Relaxed structures from a DFT study of N2H4 adsorbed on Ru(0001) precovered with 9.8 O per nm²

They can include metastable forms and reference structures, such as a clean host or a free molecule. Learned potentials proposed many of the starting structures, and made any amorphous part.

A slab (H4N2O10Ru64), relaxed in rev-vdW-DF2 with the first 32 atoms held:
80
Lattice="10.8425 0 0 -5.4212 9.3898 0 0 0 22.5" pbc="T T F"
Ru 0 1.565 6
Ru 2.711 1.565 6
Ru 5.421 1.565 6
Ru 8.132 1.565 6
Ru -1.355 3.912 6
Ru 1.355 3.912 6
Ru 4.066 3.912 6
Ru 6.777 3.912 6
Ru -2.711 6.26 6
Ru 0 6.26 6
Ru 2.711 6.26 6
Ru 5.421 6.26 6
Ru -4.066 8.607 6
Ru -1.355 8.607 6
Ru 1.355 8.607 6
Ru 4.066 8.607 6
Ru 1.355 0.783 8.138
Ru 4.066 0.783 8.138
Ru 6.777 0.783 8.138
Ru 9.487 0.783 8.138
Ru 0 3.13 8.138
Ru 2.711 3.13 8.138
Ru 5.421 3.13 8.138
Ru 8.132 3.13 8.138
Ru -1.355 5.477 8.138
Ru 1.355 5.477 8.138
Ru 4.066 5.477 8.138
Ru 6.777 5.477 8.138
Ru -2.711 7.825 8.138
Ru 0 7.825 8.138
Ru 2.711 7.825 8.138
Ru 5.421 7.825 8.138
Ru -1.37 3.914 10.248
Ru 1.366 8.6 10.249
Ru 4.065 8.589 10.248
Ru 0.003 1.569 10.27
Ru 2.713 1.573 10.279
Ru 5.415 1.588 10.269
Ru 8.114 1.585 10.31
Ru 1.351 3.902 10.265
Ru 4.083 3.919 10.251
Ru 6.77 3.893 10.272
Ru -2.704 6.273 10.262
Ru -0.02 6.262 10.295
Ru 2.718 6.277 10.279
Ru 5.413 6.279 10.296
Ru -4.061 8.589 10.258
Ru -1.373 8.596 10.266
Ru 4.047 5.512 12.346
Ru 4.073 0.786 12.427
Ru 6.782 0.81 12.432
Ru 9.449 0.79 12.361
Ru 1.364 0.892 12.417
Ru 0.066 3.068 12.398
Ru 2.619 3.103 12.407
Ru 8.177 3.08 12.444
Ru -1.327 5.484 12.411
Ru 1.345 5.504 12.369
Ru 6.767 5.493 12.426
Ru 0.011 7.79 12.4
Ru 2.736 7.78 12.414
Ru 5.391 7.811 12.428
Ru 5.408 3.132 12.481
Ru -2.711 7.823 12.466
O -1.246 3.884 13.644
O 6.802 3.92 13.647
O 3.953 4.022 13.628
O 1.39 8.544 13.64
O -4.109 8.674 13.618
O 5.406 1.556 13.686
O -2.698 6.241 13.673
O -1.33 8.599 13.652
O 4.051 8.659 13.652
O 1.347 2.392 13.824
N 1.357 5.312 14.561
H 1.075 4.343 14.777
H 2.339 5.372 14.861
H -0.391 6.038 15.214
H 0.838 7.14 15.199
N 0.602 6.17 15.441

A slab (H4N2O10Ru64), relaxed in rev-vdW-DF2 with the first 32 atoms held:
80
Lattice="10.8425 0 0 -5.4212 9.3898 0 0 0 22.5" pbc="T T F"
Ru 0 1.565 6
Ru 2.711 1.565 6
Ru 5.421 1.565 6
Ru 8.132 1.565 6
Ru -1.355 3.912 6
Ru 1.355 3.912 6
Ru 4.066 3.912 6
Ru 6.777 3.912 6
Ru -2.711 6.26 6
Ru 0 6.26 6
Ru 2.711 6.26 6
Ru 5.421 6.26 6
Ru -4.066 8.607 6
Ru -1.355 8.607 6
Ru 1.355 8.607 6
Ru 4.066 8.607 6
Ru 1.355 0.783 8.138
Ru 4.066 0.783 8.138
Ru 6.777 0.783 8.138
Ru 9.487 0.783 8.138
Ru 0 3.13 8.138
Ru 2.711 3.13 8.138
Ru 5.421 3.13 8.138
Ru 8.132 3.13 8.138
Ru -1.355 5.477 8.138
Ru 1.355 5.477 8.138
Ru 4.066 5.477 8.138
Ru 6.777 5.477 8.138
Ru -2.711 7.825 8.138
Ru 0 7.825 8.138
Ru 2.711 7.825 8.138
Ru 5.421 7.825 8.138
Ru -1.366 3.912 10.238
Ru 1.355 8.598 10.248
Ru 0.001 1.578 10.262
Ru 2.715 1.564 10.288
Ru 5.417 1.577 10.269
Ru 8.119 1.593 10.311
Ru 1.349 3.902 10.265
Ru 4.084 3.918 10.262
Ru 6.777 3.894 10.273
Ru -2.715 6.271 10.302
Ru -0.012 6.263 10.275
Ru 2.723 6.269 10.295
Ru 5.402 6.283 10.251
Ru -4.074 8.589 10.259
Ru -1.359 8.592 10.251
Ru 4.081 8.595 10.26
Ru 4.08 0.775 12.437
Ru 6.787 0.804 12.441
Ru 9.455 0.799 12.356
Ru 1.359 0.893 12.417
Ru 0.06 3.073 12.406
Ru 2.614 3.095 12.4
Ru 8.184 3.109 12.433
Ru -1.343 5.505 12.351
Ru 1.364 5.502 12.365
Ru 4.042 5.5 12.404
Ru 6.781 5.503 12.424
Ru -2.682 7.8 12.414
Ru -0.017 7.757 12.411
Ru 2.705 7.807 12.397
Ru 5.423 3.102 12.488
Ru 5.416 7.821 12.47
O 3.938 3.925 13.627
O -1.262 3.985 13.632
O 1.362 8.527 13.645
O -4.026 8.673 13.609
O 4.023 8.697 13.639
O 5.418 1.533 13.702
O 6.858 3.925 13.651
O 5.403 6.242 13.69
O -1.355 8.541 13.669
O 1.342 2.392 13.828
N 1.404 5.319 14.558
H 1.243 4.322 14.774
H 2.37 5.504 14.86
H -0.419 5.821 15.208
H 0.668 7.069 15.202
N 0.548 6.077 15.439

A slab (H4N2O10Ru64), relaxed in rev-vdW-DF2 with the first 32 atoms held:
80
Lattice="10.8425 0 0 -5.4212 9.3898 0 0 0 22.5" pbc="T T F"
Ru 0 1.565 6
Ru 2.711 1.565 6
Ru 5.421 1.565 6
Ru 8.132 1.565 6
Ru -1.355 3.912 6
Ru 1.355 3.912 6
Ru 4.066 3.912 6
Ru 6.777 3.912 6
Ru -2.711 6.26 6
Ru 0 6.26 6
Ru 2.711 6.26 6
Ru 5.421 6.26 6
Ru -4.066 8.607 6
Ru -1.355 8.607 6
Ru 1.355 8.607 6
Ru 4.066 8.607 6
Ru 1.355 0.783 8.138
Ru 4.066 0.783 8.138
Ru 6.777 0.783 8.138
Ru 9.487 0.783 8.138
Ru 0 3.13 8.138
Ru 2.711 3.13 8.138
Ru 5.421 3.13 8.138
Ru 8.132 3.13 8.138
Ru -1.355 5.477 8.138
Ru 1.355 5.477 8.138
Ru 4.066 5.477 8.138
Ru 6.777 5.477 8.138
Ru -2.711 7.825 8.138
Ru 0 7.825 8.138
Ru 2.711 7.825 8.138
Ru 5.421 7.825 8.138
Ru 0.017 1.558 10.239
Ru 2.715 6.264 10.241
Ru 2.7 1.558 10.296
Ru 5.433 1.571 10.272
Ru 8.11 1.563 10.297
Ru -1.358 3.919 10.255
Ru 1.347 3.903 10.25
Ru 4.074 3.898 10.257
Ru 6.765 3.904 10.263
Ru -2.703 6.281 10.259
Ru -0.007 6.271 10.299
Ru 5.431 6.262 10.252
Ru -4.05 8.615 10.251
Ru -1.369 8.598 10.26
Ru 1.341 8.621 10.265
Ru 4.06 8.616 10.302
Ru 2.701 3.163 12.342
Ru 1.364 5.431 12.332
Ru 4.088 5.551 12.297
Ru 1.355 0.794 12.398
Ru 4.041 0.815 12.42
Ru 9.484 0.794 12.444
Ru 0.024 3.15 12.366
Ru 5.37 3.18 12.431
Ru -1.305 5.48 12.41
Ru 6.761 5.453 12.401
Ru 2.784 7.744 12.42
Ru 0.009 7.788 12.416
Ru 5.327 7.768 12.432
Ru 6.805 0.764 12.522
Ru -2.719 7.828 12.462
Ru 8.122 3.127 12.552
O -2.701 6.234 13.633
O -4.145 8.607 13.632
O 8.181 1.505 13.745
O 0.09 1.625 13.662
O 5.318 1.634 13.675
O -1.206 3.982 13.692
O 6.651 3.98 13.713
O 1.407 8.457 13.662
O -1.34 8.624 13.658
O 4.027 6.904 13.821
N 2.336 3.649 14.464
N 1.751 5 14.452
H 1.624 2.989 14.812
H 2.463 5.673 14.779
H 3.157 3.621 15.082
H 0.924 5.035 15.064

A slab (H4N2O10Ru64), relaxed in rev-vdW-DF2 with the first 32 atoms held:
80
Lattice="10.8425 0 0 -5.4212 9.3898 0 0 0 22.5" pbc="T T F"
Ru 0 1.565 6
Ru 2.711 1.565 6
Ru 5.421 1.565 6
Ru 8.132 1.565 6
Ru -1.355 3.912 6
Ru 1.355 3.912 6
Ru 4.066 3.912 6
Ru 6.777 3.912 6
Ru -2.711 6.26 6
Ru 0 6.26 6
Ru 2.711 6.26 6
Ru 5.421 6.26 6
Ru -4.066 8.607 6
Ru -1.355 8.607 6
Ru 1.355 8.607 6
Ru 4.066 8.607 6
Ru 1.355 0.783 8.138
Ru 4.066 0.783 8.138
Ru 6.777 0.783 8.138
Ru 9.487 0.783 8.138
Ru 0 3.13 8.138
Ru 2.711 3.13 8.138
Ru 5.421 3.13 8.138
Ru 8.132 3.13 8.138
Ru -1.355 5.477 8.138
Ru 1.355 5.477 8.138
Ru 4.066 5.477 8.138
Ru 6.777 5.477 8.138
Ru -2.711 7.825 8.138
Ru 0 7.825 8.138
Ru 2.711 7.825 8.138
Ru 5.421 7.825 8.138
Ru -1.375 3.923 10.234
Ru 4.077 3.925 10.242
Ru -1.361 8.59 10.239
Ru -0.007 1.57 10.287
Ru 2.718 1.562 10.294
Ru 5.426 1.566 10.264
Ru 8.128 1.581 10.268
Ru 1.351 3.903 10.262
Ru 6.779 3.884 10.312
Ru -2.699 6.273 10.272
Ru -0.012 6.264 10.275
Ru 2.73 6.261 10.294
Ru 5.406 6.279 10.251
Ru -4.076 8.595 10.261
Ru 1.356 8.607 10.266
Ru 4.079 8.587 10.259
Ru -1.365 5.506 12.348
Ru 4.087 0.772 12.431
Ru 9.484 0.773 12.423
Ru 1.357 0.904 12.426
Ru 0.077 3.099 12.411
Ru 2.616 3.092 12.401
Ru 5.42 3.11 12.426
Ru 8.127 3.171 12.441
Ru 1.366 5.505 12.365
Ru 4.064 5.485 12.388
Ru 6.809 5.455 12.354
Ru -2.668 7.811 12.403
Ru -0.015 7.761 12.406
Ru 2.718 7.78 12.412
Ru 6.781 0.826 12.509
Ru 5.42 7.825 12.465
O 3.982 3.919 13.609
O -1.292 4.014 13.629
O 5.509 6.169 13.64
O -4.015 8.67 13.602
O 5.373 1.605 13.713
O 8.199 1.633 13.69
O -1.344 8.543 13.675
O 1.353 8.484 13.654
O 4.049 8.591 13.675
O 1.347 2.405 13.837
N 1.419 5.321 14.559
H 1.275 4.321 14.776
H 2.382 5.524 14.858
H -0.41 5.8 15.207
H 0.664 7.06 15.21
N 0.553 6.065 15.442
